Relaxed crystal structures

Al2MoO5 (P63/mmc), relaxed in r2SCAN:
{"group": "P6_3/mmc", "cell": {"a": 2.836, "c": 26.545}, "sites": [["Al", "4f", "1/3", "2/3", 0.0514], ["Mo", "2c", "1/3", "2/3", 0.25], ["O", "2a", 0, 0, 0], ["O", "4f", "1/3", "2/3", 0.577], ["O", "4f", "1/3", "2/3", 0.7045]]}

Al2MoO5 (Pnnm), relaxed in r2SCAN:
{"group": "Pnnm", "cell": {"a": 7.918, "b": 8.518, "c": 5.58}, "sites": [["Mo", "4e", 0, 0, 0.2133], ["Al", "4g", 0.3664, 0.1116, 0.5], ["Al", "4g", 0.2437, 0.2484, 0], ["O", "4g", 0.398, 0.3365, 0.5], ["O", "4g", 0.4269, 0.3616, 0], ["O", "4g", 0.0945, 0.3964, 0], ["O", "8h", 0.2244, 0.1163, 0.2433]]}

Al2MoO5 (C2/m), relaxed in r2SCAN:
{"group": "C2/m", "cell": {"a": 11.78, "b": 8.772, "c": 10.129, "beta": 91.55}, "sites": [["Al", "4i", 0.0539, 0, 0.1534], ["Al", "8j", 0.062, 0.3338, 0.1647], ["Al", "4i", 0.3275, 0, 0.093], ["Al", "8j", 0.322, 0.3344, 0.1016], ["Mo", "8j", 0.2359, 0.1421, 0.3816], ["Mo", "4i", 0.234, 0.5, 0.3971], ["O", "4i", 0.1622, 0, 0.0321], ["O", "8j", 0.1645, 0.3338, 0.0348], ["O", "8j", 0.2972, 0.1619, 0.2052], ["O", "4i", 0.2991, 0.5, 0.2098], ["O", "4i", 0.1166, 0, 0.3136], ["O", "8j", 0.1321, 0.333, 0.3196], ["O", "8j", 0.9789, 0.1702, 0.1384], ["O", "4i", 0.9823, 0.5, 0.1395], ["O", "4i", 0.3615, 0, 0.4349], ["O", "8j", 0.3351, 0.3261, 0.4416]]}

Al2MoO5 (C2/m), relaxed in r2SCAN:
{"group": "C2/m", "cell": {"a": 20.389, "b": 8.788, "c": 5.665, "beta": 95.93}, "sites": [["Al", "4i", 0.0498, 0, 0.7716], ["Al", "8j", 0.049, 0.3319, 0.7684], ["Al", "4i", 0.0876, 0.5, 0.3151], ["Al", "8j", 0.0916, 0.1648, 0.3061], ["Mo", "4i", 0.2055, 0, 0.0943], ["Mo", "8j", 0.201, 0.3572, 0.0829], ["O", "4i", 0.0984, 0, 0.0565], ["O", "8j", 0.098, 0.3371, 0.0512], ["O", "4i", 0.9976, 0.5, 0.239], ["O", "8j", 0.9986, 0.1657, 0.236], ["O", "4i", 0.0898, 0, 0.511], ["O", "8j", 0.0874, 0.3313, 0.506], ["O", "4i", 0.1818, 0.5, 0.3299], ["O", "8j", 0.1845, 0.1686, 0.2981], ["O", "4i", 0.1961, 0.5, 0.8053], ["O", "8j", 0.2035, 0.1724, 0.8486]]}

Al2MoO5 (P-1), relaxed in r2SCAN:
{"group": "P-1", "cell": {"a": 10.446, "b": 5.736, "c": 11.447, "alpha": 89.99, "beta": 99.43, "gamma": 89.82}, "sites": [["Mo", "2i", 0.0006, 0.2176, 0.0001], ["Mo", "2i", -0.0025, 0.2265, 0.4978], ["Mo", "2i", 0.3252, 0.0354, 0.5897], ["Mo", "2i", 0.3182, 0.478, 0.5886], ["Al", "2i", 0.8991, 0.0001, 0.7301], ["Al", "2i", 0.9081, 0.4995, 0.7411], ["Al", "2i", 0.408, 0.2521, 0.8663], ["Al", "2i", 0.3989, 0.7505, 0.8547], ["Al", "2i", 0.6923, 0.0021, 0.9177], ["Al", "2i", 0.6985, 0.497, 0.9184], ["Al", "2i", 0.6235, 0.2519, 0.676], ["Al", "2i", 0.6146, 0.7473, 0.6885], ["O", "2i", 0.7337, 0.0008, 0.7486], ["O", "2i", 0.7368, 0.498, 0.7514], ["O", "2i", 0.5769, 0.2509, 0.8539], ["O", "2i", 0.5734, 0.7497, 0.8499], ["O", "2i", 0.8088, 0.243, 0.9583], ["O", "2i", 0.8061, 0.7558, 0.957], ["O", "2i", 0.5089, 0.0054, 0.6431], ["O", "2i", 0.5069, 0.494, 0.6436], ["O", "2i", 0.0055, 0, 0.8639], ["O", "2i", -0.0006, 0.4998, 0.8832], ["O", "2i", 0.3131, 0.255, 0.7251], ["O", "2i", 0.3182, 0.753, 0.7074], ["O", "2i", 0.9358, 0.2523, 0.6612], ["O", "2i", 0.9368, 0.7472, 0.6621], ["O", "2i", 0.3698, -0.0021, 0.9363], ["O", "2i", 0.3671, 0.5047, 0.9368], ["O", "2i", 0.3312, 0.2557, 0.4578], ["O", "2i", 0.3314, 0.7523, 0.4754], ["O", "2i", 0.1439, 0.0009, 0.5576], ["O", "2i", 0.1294, 0.495, 0.5523]]}

Al2MoO5 (P21/c), relaxed in r2SCAN:
{"group": "P2_1/c", "cell": {"a": 23.401, "b": 4.858, "c": 5.301, "beta": 92.75}, "sites": [["Al", "4e", 0.044, -0.0002, 0.6955], ["Al", "4e", 0.102, -0.0002, 0.2671], ["Al", "4e", 0.1903, 0.5009, 0.1578], ["Al", "4e", 0.2475, 0.4981, 0.7294], ["Mo", "4e", 0.3488, -0.0117, 0.5996], ["Mo", "4e", 0.4437, 0.0107, 0.8283], ["O", "4e", 0.0284, 0.8471, 0.3373], ["O", "4e", 0.073, 0.306, 0.4813], ["O", "4e", 0.1177, 0.8472, 0.6248], ["O", "4e", 0.1744, 0.3456, 0.7998], ["O", "4e", 0.2186, 0.8051, 0.9442], ["O", "4e", 0.2647, 0.3408, 0.0824], ["O", "4e", 0.3185, 0.6608, 0.7615], ["O", "4e", 0.3705, 0.3105, 0.4114], ["O", "4e", 0.4211, 0.69, 0.0179], ["O", "4e", 0.4761, 0.3297, 0.6603]]}

Al2MoO5 (C2/c), relaxed in r2SCAN:
{"group": "C2/c", "cell": {"a": 59.183, "b": 4.844, "c": 5.292, "beta": 94.67}, "sites": [["Al", "8f", 0.0115, 0.7502, 0.0405], ["Al", "8f", 0.0464, 0.7498, 0.4437], ["Al", "8f", 0.0695, 0.7499, 0.0248], ["Al", "8f", 0.1045, 0.251, 0.928], ["Al", "8f", 0.1272, 0.2478, 0.509], ["Mo", "8f", 0.1675, 0.7377, 0.3931], ["Mo", "8f", 0.2054, 0.7586, 0.6367], ["Mo", "4d", 0.25, 0.25, 0.5], ["O", "4e", 0, 0.444, 0.25], ["O", "8f", 0.0177, 0.903, 0.4002], ["O", "8f", 0.0402, 0.597, 0.0839], ["O", "8f", 0.058, 0.0561, 0.2343], ["O", "8f", 0.0757, 0.597, 0.3842], ["O", "8f", 0.0982, 0.0954, 0.5682], ["O", "8f", 0.1158, 0.5551, 0.719], ["O", "8f", 0.134, 0.0907, 0.8636], ["O", "8f", 0.1554, 0.41, 0.5507], ["O", "8f", 0.1764, 0.0612, 0.2076], ["O", "8f", 0.1962, 0.4408, 0.8221], ["O", "8f", 0.2185, 0.072, 0.4669], ["O", "8f", 0.2371, 0.4242, 0.1704]]}

Al2MoO5 (P-1), relaxed in r2SCAN:
{"group": "P-1", "cell": {"a": 7.65, "b": 8.139, "c": 5.573, "alpha": 89.81, "beta": 99.32, "gamma": 105.4}, "sites": [["Mo", "2i", 0.3236, 0.7104, 0.4941], ["Mo", "2i", 0.3169, 0.7078, 0.924], ["Al", "2i", 0.0906, 0.3852, 0.6506], ["Al", "2i", 0.0983, 0.9136, 0.1595], ["Al", "2i", 0.2809, 0.0744, 0.7031], ["Al", "2i", 0.2552, 0.3257, 0.1926], ["O", "2i", 0.0882, 0.134, 0.1275], ["O", "2i", 0.1206, 0.6837, 0.1819], ["O", "2i", 0.2564, 0.4588, 0.9412], ["O", "2i", 0.2758, 0.9327, 0.9466], ["O", "2i", 0.0969, 0.1653, 0.6633], ["O", "2i", 0.0917, 0.6272, 0.6412], ["O", "2i", 0.2721, 0.4572, 0.4521], ["O", "2i", 0.2778, 0.9391, 0.4537], ["O", "2i", 0.4631, 0.2575, 0.2364], ["O", "2i", 0.496, 0.2355, 0.754]]}
